Relaxed crystal structures

SmBiO2S (P3m1), relaxed in r2SCAN:
{"group": "P3m1", "cell": {"a": 3.928, "c": 6.8}, "sites": [["Sm", "1b", "1/3", "2/3", 0.285], ["Bi", "1c", "2/3", "1/3", 0.7236], ["O", "1b", "1/3", "2/3", 0.6285], ["O", "1c", "2/3", "1/3", 0.3793], ["S", "1a", 0, 0, 0.0126]]}
